Relaxed structures: InS

In InS at 1.5 GPa, every S atom was replaced by Se or Te. Each began in the structure of InS, and the atoms and the lattice relaxed at 1.5 GPa within its symmetry.

InS (Fm-3m), at 1.5 GPa, relaxed in LDA (VASP):
{"group": "Fm-3m", "cell": {"a": 5.501}, "sites": [["In", "4a", 0, 0, 0], ["S", "4b", 0, 0, 0.5]]}

InS (Fm-3m), at 1.5 GPa, relaxed in SG4 (VASP):
{"group": "Fm-3m", "cell": {"a": 5.533}, "sites": [["In", "4a", 0, 0, 0], ["S", "4b", 0, 0, 0.5]]}

InS (Fm-3m), at 1.5 GPa, relaxed in rSCAN (GPAW):
{"group": "Fm-3m", "cell": {"a": 5.589}, "sites": [["In", "4a", 0, 0, 0], ["S", "4b", 0, 0, 0.5]]}

InSe (Fm-3m), at 1.5 GPa, relaxed in r2SCAN (VASP):
{"group": "Fm-3m", "cell": {"a": 5.817}, "sites": [["In", "4a", 0, 0, 0], ["Se", "4b", 0, 0, 0.5]]}

InSe (Fm-3m), at 1.5 GPa, relaxed in PBEsol (GPAW):
{"group": "Fm-3m", "cell": {"a": 5.751}, "sites": [["In", "4a", 0, 0, 0], ["Se", "4b", 0, 0, 0.5]]}

InSe (Fm-3m), at 1.5 GPa, relaxed in LDA (VASP):
{"group": "Fm-3m", "cell": {"a": 5.713}, "sites": [["In", "4a", 0, 0, 0], ["Se", "4b", 0, 0, 0.5]]}

InSe (Fm-3m), at 1.5 GPa, relaxed in SG4 (VASP):
{"group": "Fm-3m", "cell": {"a": 5.746}, "sites": [["In", "4a", 0, 0, 0], ["Se", "4b", 0, 0, 0.5]]}

InSe (Fm-3m), at 1.5 GPa, relaxed in rSCAN (GPAW):
{"group": "Fm-3m", "cell": {"a": 5.813}, "sites": [["In", "4a", 0, 0, 0], ["Se", "4b", 0, 0, 0.5]]}

InSe (Fm-3m), at 1.5 GPa, relaxed in HSE06 (VASP):
{"group": "Fm-3m", "cell": {"a": 5.801}, "sites": [["In", "4a", 0, 0, 0], ["Se", "4b", 0, 0, 0.5]]}

InTe (Fm-3m), at 1.5 GPa, relaxed in r2SCAN (VASP):
{"group": "Fm-3m", "cell": {"a": 6.168}, "sites": [["In", "4a", 0, 0, 0], ["Te", "4b", 0, 0, 0.5]]}

InTe (Fm-3m), at 1.5 GPa, relaxed in PBEsol (GPAW):
{"group": "Fm-3m", "cell": {"a": 6.082}, "sites": [["In", "4a", 0, 0, 0], ["Te", "4b", 0, 0, 0.5]]}

InTe (Fm-3m), at 1.5 GPa, relaxed in LDA (VASP):
{"group": "Fm-3m", "cell": {"a": 6.05}, "sites": [["In", "4a", 0, 0, 0], ["Te", "4b", 0, 0, 0.5]]}

InTe (Fm-3m), at 1.5 GPa, relaxed in SG4 (VASP):
{"group": "Fm-3m", "cell": {"a": 6.076}, "sites": [["In", "4a", 0, 0, 0], ["Te", "4b", 0, 0, 0.5]]}

InTe (Fm-3m), at 1.5 GPa, relaxed in rSCAN (GPAW):
{"group": "Fm-3m", "cell": {"a": 6.164}, "sites": [["In", "4a", 0, 0, 0], ["Te", "4b", 0, 0, 0.5]]}

InTe (Fm-3m), at 1.5 GPa, relaxed in HSE06 (VASP):
{"group": "Fm-3m", "cell": {"a": 6.147}, "sites": [["In", "4a", 0, 0, 0], ["Te", "4b", 0, 0, 0.5]]}
